Relaxed structures: Ni(001) on HfO2(−111) (baddeleyite structure)

The metal film is strained to fit the substrate, and the learned potential PET-MAD placed it. DFT then relaxed the substrate's upper half and the film's two nearest planes, with the rest of the film rigid.

The substrate's slab alone (24 Hf and 48 O atoms), relaxed in r2SCAN+rVV10:
72
Lattice="3.222 6.5133 0 -10.1822 6.5133 0 0 0 26.2567" pbc="T T F"
O -8.479 8.103 5.5
O -1.777 8.103 5.5
O -2.051 2.442 5.941
O -5.531 8.955 5.941
O -3.516 5.781 6.031
O -6.996 12.294 6.031
Hf -0.054 1.502 6.378
O 0.093 3.618 6.381
Hf -3.534 8.015 6.378
O -3.387 10.131 6.381
Hf -1.897 4.388 6.647
Hf -5.377 10.902 6.647
O -7.236 5.974 6.684
O -0.534 5.974 6.684
Hf -5.298 5.097 6.925
Hf 1.404 5.097 6.925
Hf -7.126 8.026 6.936
Hf -0.423 8.026 6.936
O -3.848 3.661 7.434
O -7.328 10.174 7.434
O -5.13 7.061 7.64
O 1.572 7.061 7.64
O -9.065 7.959 7.983
O -2.363 7.959 7.983
O -1.662 4.091 8.615
O -5.142 10.605 8.615
O -5.583 4.788 8.985
O 1.119 4.788 8.985
O -6.85 8.24 9.221
O -0.148 8.24 9.221
Hf -3.614 3.913 9.527
Hf -7.094 10.426 9.527
O -3.41 5.942 9.63
O -6.89 12.456 9.63
Hf -5.354 6.828 9.787
Hf 1.348 6.828 9.787
Hf -8.824 7.497 9.957
Hf -2.122 7.497 9.957
O -0.588 1.893 10.106
O -4.068 8.407 10.106
Hf -0.399 3.931 10.23
Hf -3.879 10.444 10.23
O -7.306 6.084 10.524
O -0.604 6.084 10.524
O -8.597 9.545 10.762
O -1.895 9.545 10.762
O -2.34 3.739 11.138
O -5.82 10.252 11.138
O -5.107 6.378 11.766
O 1.595 6.378 11.766
O -9.039 7.266 12.1
O -2.337 7.266 12.1
O -0.149 4.163 12.325
O -3.629 10.677 12.325
Hf 1.307 2.723 12.814
Hf -7.043 6.307 12.821
Hf -0.341 6.307 12.821
Hf -2.173 9.236 12.814
Hf -2.098 3.433 13.105
O -6.939 8.36 13.067
O -0.237 8.36 13.067
Hf -5.578 9.947 13.105
O -4.087 4.202 13.366
Hf -3.934 6.32 13.368
Hf 2.768 6.32 13.368
O -7.567 10.716 13.366
O -0.474 2.035 13.71
O -3.954 8.548 13.71
O -1.943 5.381 13.813
O -5.423 11.894 13.813
O -5.691 6.234 14.253
O 1.012 6.234 14.253

The strained film alone (56 Ni atoms), relaxed in r2SCAN+rVV10:
56
Lattice="3.222 6.5133 0 -10.1822 6.5133 0 0 0 26.2567" pbc="T T F"
Ni -0.734 1.953 16.404
Ni -3.874 3.349 16.404
Ni -1.499 4.279 16.404
Ni -7.013 4.745 16.404
Ni 0.877 5.21 16.404
Ni -4.638 5.675 16.404
Ni -2.263 6.605 16.404
Ni -7.777 7.071 16.404
Ni 0.112 7.536 16.404
Ni -5.402 8.001 16.404
Ni -3.027 8.932 16.404
Ni -8.541 9.397 16.404
Ni -6.166 10.327 16.404
Ni -6.931 12.653 16.404
Ni -2.304 2.651 18.037
Ni 0.071 3.581 18.037
Ni -5.444 4.046 18.037
Ni -3.068 4.977 18.037
Ni -0.693 5.907 18.037
Ni -6.208 6.373 18.037
Ni 1.682 6.838 18.037
Ni -3.833 7.303 18.037
Ni -9.347 7.768 18.037
Ni -1.457 8.234 18.037
Ni -6.972 8.699 18.037
Ni -4.597 9.629 18.037
Ni -7.736 11.025 18.037
Ni -5.361 11.955 18.037
Ni -0.736 1.951 19.769
Ni -3.875 3.347 19.769
Ni -1.5 4.278 19.769
Ni -7.015 4.743 19.769
Ni 0.875 5.208 19.769
Ni -4.64 5.673 19.769
Ni -2.264 6.604 19.769
Ni -7.779 7.069 19.769
Ni 0.111 7.534 19.769
Ni -5.404 7.999 19.769
Ni -3.029 8.93 19.769
Ni -8.543 9.395 19.769
Ni -6.168 10.326 19.769
Ni -6.932 12.652 19.769
Ni -2.306 2.649 21.503
Ni 0.069 3.58 21.503
Ni -5.445 4.045 21.503
Ni -3.07 4.975 21.503
Ni -0.695 5.906 21.503
Ni -6.209 6.371 21.503
Ni 1.68 6.836 21.503
Ni -3.834 7.302 21.503
Ni -9.349 7.767 21.503
Ni -1.459 8.232 21.503
Ni -6.973 8.697 21.503
Ni -4.598 9.628 21.503
Ni -7.738 11.023 21.503
Ni -5.362 11.954 21.503
